Relaxed structures: MoS2 on CdI2

In the stack, the two sheets are strained by up to about 3% to share a cell.

The stack (Cd4I8Mo7S14), relaxed in r2SCAN+rVV10:
33
Lattice="8.4513 0 0 -4.2257 7.3191 0 0 0 24.1791" pbc="T T F"
I 0 2.439 6.994
I 4.225 2.44 6.994
I -2.113 6.099 6.994
I 2.113 6.099 6.994
Cd 0 0 8.726
Cd 4.225 0.001 8.726
Cd -2.113 3.659 8.726
Cd 2.113 3.659 8.726
I 2.115 1.218 10.462
I 6.337 1.221 10.463
I -0.003 4.877 10.453
I 4.227 4.882 10.461
S 3.934 0.867 14.07
S 0.911 1.915 14.074
S 6.347 2.96 14.07
S 3.325 4.001 14.074
S 0.312 5.051 14.085
S -2.707 6.095 14.07
S 2.725 7.137 14.072
Mo 0.31 0.17 15.622
Mo 5.744 1.216 15.622
Mo 2.724 2.261 15.623
Mo -0.294 3.307 15.625
Mo 5.139 4.353 15.622
Mo 2.122 5.397 15.626
Mo -0.897 6.444 15.624
S 3.931 0.868 17.172
S 0.914 1.912 17.173
S 6.347 2.96 17.172
S 3.329 4.004 17.173
S 0.31 5.05 17.175
S -2.709 6.095 17.172
S 2.725 7.14 17.173
